Relaxed structures from a DFT study of CH3NCH2 adsorbed on Si-terminated NiSi2(111)

They can include metastable forms and reference structures, such as a clean host or a free molecule. Learned potentials proposed many of the starting structures, and made any amorphous part.

A slab (C2H5NNi36Si72), relaxed in rev-vdW-DF2 with the first 54 atoms held:
116
Lattice="11.5344 0 0 -5.7672 9.9891 0 0 0 27.5" pbc="T T F"
Si 0 2.22 6
Si 3.845 2.22 6
Si 7.69 2.22 6
Si -1.922 5.55 6
Si 1.922 5.55 6
Si 5.767 5.55 6
Si -3.845 8.879 6
Si 0 8.879 6
Si 3.845 8.879 6
Ni 1.922 1.11 6.785
Ni 5.767 1.11 6.785
Ni 9.612 1.11 6.785
Ni 0 4.44 6.785
Ni 3.845 4.44 6.785
Ni 7.69 4.44 6.785
Ni -1.922 7.769 6.785
Ni 1.922 7.769 6.785
Ni 5.767 7.769 6.785
Si 0 0 7.57
Si 3.845 0 7.57
Si 7.69 0 7.57
Si -1.922 3.33 7.57
Si 1.922 3.33 7.57
Si 5.767 3.33 7.57
Si -3.845 6.659 7.57
Si 0 6.659 7.57
Si 3.845 6.659 7.57
Si 1.922 1.11 9.139
Si 5.767 1.11 9.139
Si 9.612 1.11 9.139
Si 0 4.44 9.139
Si 3.845 4.44 9.139
Si 7.69 4.44 9.139
Si -1.922 7.769 9.139
Si 1.922 7.769 9.139
Si 5.767 7.769 9.139
Ni 0 0 9.924
Ni 3.845 0 9.924
Ni 7.69 0 9.924
Ni -1.922 3.33 9.924
Ni 1.922 3.33 9.924
Ni 5.767 3.33 9.924
Ni -3.845 6.659 9.924
Ni 0 6.659 9.924
Ni 3.845 6.659 9.924
Si 0 2.22 10.709
Si 3.845 2.22 10.709
Si 7.69 2.22 10.709
Si -1.922 5.55 10.709
Si 1.922 5.55 10.709
Si 5.767 5.55 10.709
Si -3.845 8.879 10.709
Si 0 8.879 10.709
Si 3.845 8.879 10.709
Si 0.04 0.002 12.269
Si -1.895 3.315 12.278
Si 1.935 3.295 12.273
Si 5.795 3.315 12.281
Si -3.815 6.642 12.281
Si 0.026 6.627 12.274
Si 3.882 6.636 12.276
Si -1.893 9.969 12.268
Si 1.962 9.982 12.275
Ni 1.949 5.497 13.041
Ni 0.028 8.859 13.046
Ni 3.908 8.88 13.03
Ni 0.008 2.209 13.116
Ni 3.868 2.189 13.053
Ni 7.723 2.203 13.058
Ni -1.889 5.531 13.068
Ni 5.801 5.532 13.07
Ni -3.808 8.871 13.059
Si 1.975 7.744 13.703
Si 5.803 1.094 13.834
Si 3.88 4.404 13.85
Si -1.89 7.75 13.844
Si 1.943 1.097 13.869
Si 9.621 1.084 13.924
Si 0.027 4.432 13.915
Si 7.728 4.414 13.872
Si 5.814 7.756 13.852
Si 3.884 2.173 15.435
Si 1.979 5.473 15.442
Si 0.089 8.825 15.416
Si -3.772 8.864 15.441
Si 3.947 8.855 15.426
Si -0.012 2.214 15.512
Si 7.727 2.197 15.466
Si -1.881 5.522 15.478
Si 5.817 5.518 15.458
Ni 2.078 7.68 15.909
Ni 5.814 1.067 16.115
Ni -1.843 7.751 16.14
Ni 1.931 1.1 16.177
Ni 3.906 4.371 16.159
Ni 7.733 4.413 16.173
Ni 5.868 7.747 16.161
Ni 9.586 1.048 16.264
Ni 0.034 4.464 16.251
Si 1.963 3.324 16.898
Si 5.818 3.265 16.898
Si -3.76 6.642 16.89
Si 3.909 6.628 16.86
Si -1.881 9.967 16.872
Si 5.784 9.951 16.904
Si -1.895 3.302 16.956
Si 0.167 6.788 16.96
Si 1.858 9.726 17.001
N 1.227 9.036 18.494
C 0.729 7.657 18.643
H 1.498 6.993 19.09
H -0.138 7.676 19.331
H 7.288 0.861 19.52
C 1.143 9.834 19.711
H 0.097 9.919 20.058
H 1.744 9.391 20.526

A slab (C2H5NNi36Si72), relaxed in rev-vdW-DF2 with the first 54 atoms held:
116
Lattice="11.5344 0 0 -5.7672 9.9891 0 0 0 27.5" pbc="T T F"
Si 0 2.22 6
Si 3.845 2.22 6
Si 7.69 2.22 6
Si -1.922 5.55 6
Si 1.922 5.55 6
Si 5.767 5.55 6
Si -3.845 8.879 6
Si 0 8.879 6
Si 3.845 8.879 6
Ni 1.922 1.11 6.785
Ni 5.767 1.11 6.785
Ni 9.612 1.11 6.785
Ni 0 4.44 6.785
Ni 3.845 4.44 6.785
Ni 7.69 4.44 6.785
Ni -1.922 7.769 6.785
Ni 1.922 7.769 6.785
Ni 5.767 7.769 6.785
Si 0 0 7.57
Si 3.845 0 7.57
Si 7.69 0 7.57
Si -1.922 3.33 7.57
Si 1.922 3.33 7.57
Si 5.767 3.33 7.57
Si -3.845 6.659 7.57
Si 0 6.659 7.57
Si 3.845 6.659 7.57
Si 1.922 1.11 9.139
Si 5.767 1.11 9.139
Si 9.612 1.11 9.139
Si 0 4.44 9.139
Si 3.845 4.44 9.139
Si 7.69 4.44 9.139
Si -1.922 7.769 9.139
Si 1.922 7.769 9.139
Si 5.767 7.769 9.139
Ni 0 0 9.924
Ni 3.845 0 9.924
Ni 7.69 0 9.924
Ni -1.922 3.33 9.924
Ni 1.922 3.33 9.924
Ni 5.767 3.33 9.924
Ni -3.845 6.659 9.924
Ni 0 6.659 9.924
Ni 3.845 6.659 9.924
Si 0 2.22 10.709
Si 3.845 2.22 10.709
Si 7.69 2.22 10.709
Si -1.922 5.55 10.709
Si 1.922 5.55 10.709
Si 5.767 5.55 10.709
Si -3.845 8.879 10.709
Si 0 8.879 10.709
Si 3.845 8.879 10.709
Si -1.891 3.3 12.276
Si 1.94 3.315 12.276
Si 5.81 3.314 12.276
Si -3.784 6.633 12.268
Si 0.015 6.637 12.273
Si 3.879 6.646 12.278
Si -5.734 9.966 12.28
Si -1.89 9.973 12.27
Si 1.955 9.966 12.279
Ni 1.931 5.542 13.041
Ni 5.838 5.545 13.034
Ni -3.796 8.85 13.047
Ni 0.032 2.196 13.063
Ni 3.876 2.202 13.057
Ni 7.722 2.196 13.06
Ni -1.88 5.497 13.112
Ni 0.021 8.861 13.058
Ni 3.879 8.857 13.067
Si 3.887 4.442 13.723
Si 1.957 1.079 13.829
Si 5.817 7.753 13.849
Si 5.801 1.091 13.851
Si 9.649 1.091 13.867
Si 0.056 4.397 13.923
Si 7.719 4.4 13.911
Si -1.884 7.728 13.864
Si 1.944 7.753 13.852
Si 3.889 2.231 15.431
Si 1.948 5.544 15.447
Si 5.861 5.544 15.428
Si -3.762 8.835 15.426
Si 0.026 8.852 15.442
Si 0.064 2.173 15.472
Si 7.752 2.163 15.459
Si -1.861 5.448 15.509
Si 3.903 8.838 15.452
Ni 3.909 4.526 15.926
Ni 1.989 1.06 16.108
Ni 5.794 1.092 16.149
Ni 9.669 1.06 16.171
Ni -1.865 7.68 16.173
Ni 1.943 7.773 16.157
Ni 5.854 7.76 16.152
Ni 7.703 4.35 16.252
Ni 0.108 4.356 16.259
Si -1.863 3.269 16.946
Si -3.807 6.602 16.898
Si 0.075 6.601 16.902
Si 3.89 6.648 16.861
Si -1.874 9.931 16.879
Si -5.686 9.966 16.878
Si 1.95 9.977 16.887
Si 2.206 3.27 17.018
Si 5.667 3.299 16.971
N 4.751 3.511 18.478
C 3.399 2.989 18.641
H 3.408 1.889 18.764
H 6.213 4.785 19.291
H 4.556 5.45 19.337
C 5.156 4.522 19.445
H 2.935 3.428 19.538
H 5.031 4.146 20.473

A slab (C2H5NNi36Si72), relaxed in rev-vdW-DF2 with the first 54 atoms held:
116
Lattice="11.5344 0 0 -5.7672 9.9891 0 0 0 27.5" pbc="T T F"
Si 0 2.22 6
Si 3.845 2.22 6
Si 7.69 2.22 6
Si -1.922 5.55 6
Si 1.922 5.55 6
Si 5.767 5.55 6
Si -3.845 8.879 6
Si 0 8.879 6
Si 3.845 8.879 6
Ni 1.922 1.11 6.785
Ni 5.767 1.11 6.785
Ni 9.612 1.11 6.785
Ni 0 4.44 6.785
Ni 3.845 4.44 6.785
Ni 7.69 4.44 6.785
Ni -1.922 7.769 6.785
Ni 1.922 7.769 6.785
Ni 5.767 7.769 6.785
Si 0 0 7.57
Si 3.845 0 7.57
Si 7.69 0 7.57
Si -1.922 3.33 7.57
Si 1.922 3.33 7.57
Si 5.767 3.33 7.57
Si -3.845 6.659 7.57
Si 0 6.659 7.57
Si 3.845 6.659 7.57
Si 1.922 1.11 9.139
Si 5.767 1.11 9.139
Si 9.612 1.11 9.139
Si 0 4.44 9.139
Si 3.845 4.44 9.139
Si 7.69 4.44 9.139
Si -1.922 7.769 9.139
Si 1.922 7.769 9.139
Si 5.767 7.769 9.139
Ni 0 0 9.924
Ni 3.845 0 9.924
Ni 7.69 0 9.924
Ni -1.922 3.33 9.924
Ni 1.922 3.33 9.924
Ni 5.767 3.33 9.924
Ni -3.845 6.659 9.924
Ni 0 6.659 9.924
Ni 3.845 6.659 9.924
Si 0 2.22 10.709
Si 3.845 2.22 10.709
Si 7.69 2.22 10.709
Si -1.922 5.55 10.709
Si 1.922 5.55 10.709
Si 5.767 5.55 10.709
Si -3.845 8.879 10.709
Si 0 8.879 10.709
Si 3.845 8.879 10.709
Si -1.89 3.31 12.274
Si 1.956 3.309 12.272
Si 5.8 3.31 12.275
Si -3.812 6.638 12.274
Si 0.033 6.64 12.275
Si 3.88 6.639 12.271
Si -5.733 9.97 12.27
Si -1.89 9.97 12.272
Si 1.956 9.971 12.271
Ni 0.036 2.197 13.065
Ni 3.878 2.198 13.065
Ni 7.726 2.198 13.065
Ni -1.888 5.527 13.065
Ni 1.963 5.526 13.058
Ni 5.802 5.529 13.066
Ni -3.81 8.859 13.064
Ni 0.036 8.863 13.059
Ni 3.883 8.859 13.058
Si 9.65 1.086 13.847
Si 0.04 4.419 13.844
Si -1.882 7.746 13.844
Si 1.96 7.746 13.834
Si 5.804 7.748 13.848
Si 1.96 1.087 13.854
Si 5.804 1.091 13.852
Si 3.885 4.414 13.851
Si 7.726 4.416 13.852
Si 0.053 2.195 15.442
Si 3.894 2.183 15.448
Si 7.749 2.185 15.447
Si 1.999 5.503 15.443
Si 5.823 5.522 15.447
Si -3.784 8.842 15.442
Si 3.893 8.843 15.434
Si 0.054 8.872 15.444
Si -1.886 5.506 15.457
Ni 0.058 4.416 16.141
Ni -1.859 7.733 16.141
Ni 1.969 7.731 16.129
Ni 1.976 1.076 16.164
Ni 5.821 1.085 16.163
Ni 9.668 1.072 16.154
Ni 3.907 4.401 16.162
Ni 7.737 4.402 16.161
Ni 5.819 7.74 16.155
Si -1.862 3.295 16.9
Si 1.967 3.304 16.897
Si 5.821 3.297 16.874
Si -3.79 6.634 16.901
Si 0.063 6.631 16.876
Si 3.89 6.631 16.89
Si -1.867 9.944 16.899
Si 1.975 9.947 16.89
Si -5.715 9.956 16.859
N 0.061 6.632 18.785
H 1.836 7.664 18.935
H -1.102 4.924 19.156
H -1.997 6.464 19.165
C -1.056 5.979 19.47
C 1.012 7.183 19.468
H -0.93 6.045 20.558
H 0.985 7.165 20.561

A slab (C2H5NNi36Si72), relaxed in rev-vdW-DF2 with the first 54 atoms held:
116
Lattice="11.5344 0 0 -5.7672 9.9891 0 0 0 27.5" pbc="T T F"
Si 0 2.22 6
Si 3.845 2.22 6
Si 7.69 2.22 6
Si -1.922 5.55 6
Si 1.922 5.55 6
Si 5.767 5.55 6
Si -3.845 8.879 6
Si 0 8.879 6
Si 3.845 8.879 6
Ni 1.922 1.11 6.785
Ni 5.767 1.11 6.785
Ni 9.612 1.11 6.785
Ni 0 4.44 6.785
Ni 3.845 4.44 6.785
Ni 7.69 4.44 6.785
Ni -1.922 7.769 6.785
Ni 1.922 7.769 6.785
Ni 5.767 7.769 6.785
Si 0 0 7.57
Si 3.845 0 7.57
Si 7.69 0 7.57
Si -1.922 3.33 7.57
Si 1.922 3.33 7.57
Si 5.767 3.33 7.57
Si -3.845 6.659 7.57
Si 0 6.659 7.57
Si 3.845 6.659 7.57
Si 1.922 1.11 9.139
Si 5.767 1.11 9.139
Si 9.612 1.11 9.139
Si 0 4.44 9.139
Si 3.845 4.44 9.139
Si 7.69 4.44 9.139
Si -1.922 7.769 9.139
Si 1.922 7.769 9.139
Si 5.767 7.769 9.139
Ni 0 0 9.924
Ni 3.845 0 9.924
Ni 7.69 0 9.924
Ni -1.922 3.33 9.924
Ni 1.922 3.33 9.924
Ni 5.767 3.33 9.924
Ni -3.845 6.659 9.924
Ni 0 6.659 9.924
Ni 3.845 6.659 9.924
Si 0 2.22 10.709
Si 3.845 2.22 10.709
Si 7.69 2.22 10.709
Si -1.922 5.55 10.709
Si 1.922 5.55 10.709
Si 5.767 5.55 10.709
Si -3.845 8.879 10.709
Si 0 8.879 10.709
Si 3.845 8.879 10.709
Si -1.891 3.309 12.271
Si 1.955 3.311 12.276
Si 5.801 3.309 12.274
Si -3.814 6.641 12.27
Si 0.033 6.642 12.271
Si 3.879 6.64 12.272
Si -5.734 9.969 12.272
Si -1.888 9.97 12.274
Si 1.956 9.97 12.275
Ni 0.031 2.197 13.059
Ni 3.881 2.199 13.064
Ni 7.726 2.2 13.066
Ni -1.889 5.53 13.056
Ni 1.958 5.534 13.059
Ni 5.804 5.529 13.065
Ni -3.809 8.857 13.065
Ni 0.035 8.857 13.066
Ni 3.883 8.857 13.064
Si 1.96 1.09 13.844
Si 0.038 4.418 13.833
Si 3.881 4.417 13.844
Si 7.729 4.419 13.848
Si -1.885 7.746 13.848
Si 5.806 1.087 13.851
Si 9.648 1.085 13.852
Si 5.806 7.747 13.854
Si 1.962 7.751 13.852
Si 0.034 2.175 15.445
Si 7.745 2.193 15.447
Si -1.861 5.514 15.434
Si 1.978 5.543 15.445
Si 5.815 5.512 15.442
Si 0.05 8.844 15.447
Si 3.906 8.844 15.449
Si -3.789 8.856 15.442
Si 3.92 2.176 15.456
Ni 1.977 1.087 16.142
Ni 0.063 4.403 16.127
Ni 3.891 4.403 16.142
Ni 5.831 1.073 16.159
Ni 9.661 1.072 16.163
Ni 7.748 4.411 16.155
Ni -1.869 7.733 16.156
Ni 1.979 7.746 16.164
Ni 5.825 7.736 16.163
Si -1.86 3.302 16.892
Si 1.969 3.303 16.876
Si 5.821 3.304 16.899
Si -3.788 6.627 16.859
Si 0.055 6.618 16.892
Si 3.898 6.615 16.898
Si -5.702 9.965 16.898
Si -1.873 9.955 16.899
Si 1.977 9.958 16.873
N 1.957 3.307 18.785
H 0.173 4.326 18.924
H 3.135 1.611 19.166
H 4.014 3.159 19.174
C 3.077 2.666 19.477
C 0.998 3.853 19.463
H 2.946 2.734 20.564
H 1.02 3.836 20.556

A slab (C2H5NNi36Si72), relaxed in rev-vdW-DF2 with the first 54 atoms held:
116
Lattice="11.5344 0 0 -5.7672 9.9891 0 0 0 27.5" pbc="T T F"
Si 0 2.22 6
Si 3.845 2.22 6
Si 7.69 2.22 6
Si -1.922 5.55 6
Si 1.922 5.55 6
Si 5.767 5.55 6
Si -3.845 8.879 6
Si 0 8.879 6
Si 3.845 8.879 6
Ni 1.922 1.11 6.785
Ni 5.767 1.11 6.785
Ni 9.612 1.11 6.785
Ni 0 4.44 6.785
Ni 3.845 4.44 6.785
Ni 7.69 4.44 6.785
Ni -1.922 7.769 6.785
Ni 1.922 7.769 6.785
Ni 5.767 7.769 6.785
Si 0 0 7.57
Si 3.845 0 7.57
Si 7.69 0 7.57
Si -1.922 3.33 7.57
Si 1.922 3.33 7.57
Si 5.767 3.33 7.57
Si -3.845 6.659 7.57
Si 0 6.659 7.57
Si 3.845 6.659 7.57
Si 1.922 1.11 9.139
Si 5.767 1.11 9.139
Si 9.612 1.11 9.139
Si 0 4.44 9.139
Si 3.845 4.44 9.139
Si 7.69 4.44 9.139
Si -1.922 7.769 9.139
Si 1.922 7.769 9.139
Si 5.767 7.769 9.139
Ni 0 0 9.924
Ni 3.845 0 9.924
Ni 7.69 0 9.924
Ni -1.922 3.33 9.924
Ni 1.922 3.33 9.924
Ni 5.767 3.33 9.924
Ni -3.845 6.659 9.924
Ni 0 6.659 9.924
Ni 3.845 6.659 9.924
Si 0 2.22 10.709
Si 3.845 2.22 10.709
Si 7.69 2.22 10.709
Si -1.922 5.55 10.709
Si 1.922 5.55 10.709
Si 5.767 5.55 10.709
Si -3.845 8.879 10.709
Si 0 8.879 10.709
Si 3.845 8.879 10.709
Si -1.889 3.309 12.27
Si 1.957 3.312 12.274
Si 5.8 3.311 12.274
Si -3.813 6.639 12.271
Si 0.035 6.639 12.271
Si 3.878 6.641 12.275
Si -5.735 9.97 12.272
Si -1.89 9.97 12.275
Si 1.957 9.97 12.272
Ni 0.035 2.2 13.064
Ni 3.881 2.2 13.065
Ni 7.727 2.2 13.065
Ni -1.886 5.527 13.057
Ni 1.957 5.53 13.066
Ni 5.804 5.529 13.065
Ni -3.813 8.855 13.059
Ni 0.04 8.856 13.059
Ni 3.88 8.862 13.065
Si 1.962 1.086 13.844
Si 5.805 1.086 13.844
Si 0.037 4.418 13.848
Si 7.729 4.419 13.847
Si -1.884 7.748 13.834
Si 9.65 1.089 13.854
Si 3.883 4.419 13.852
Si 1.964 7.747 13.851
Si 5.802 7.747 13.852
Si 0.062 2.185 15.442
Si 7.737 2.185 15.442
Si -1.867 5.526 15.434
Si 1.973 5.514 15.447
Si 5.826 5.515 15.447
Si -3.812 8.836 15.444
Si 0.078 8.836 15.443
Si 3.9 8.855 15.448
Si 3.9 2.21 15.457
Ni 1.985 1.072 16.141
Ni 5.816 1.071 16.142
Ni -1.867 7.748 16.129
Ni 9.667 1.081 16.164
Ni 0.051 4.409 16.155
Ni 3.9 4.417 16.161
Ni 7.749 4.409 16.154
Ni 1.986 7.734 16.162
Ni 5.815 7.735 16.163
Si -1.868 3.301 16.859
Si 1.971 3.295 16.9
Si 5.827 3.294 16.901
Si -3.783 6.634 16.89
Si 0.047 6.634 16.89
Si 3.899 6.628 16.874
Si -1.867 9.948 16.876
Si -5.702 9.963 16.899
Si 1.966 9.963 16.897
N -1.876 9.947 18.785
H -1.895 7.894 18.933
H 3.03 1.839 19.144
H 4.81 1.804 19.181
C 3.902 1.252 19.472
C -1.889 8.848 19.468
H 3.876 1.108 20.559
H -1.895 8.879 20.561
